Relaxed crystal structures

ThGe2 (Cmmm), relaxed in PBEsol:
{"group": "Cmmm", "cell": {"a": 4.008, "b": 16.472, "c": 4.127}, "sites": [["Th", "4i", 0, 0.3611, 0], ["Ge", "2a", 0, 0, 0], ["Ge", "2c", 0.5, 0, 0.5], ["Ge", "4j", 0, 0.2014, 0.5]]}
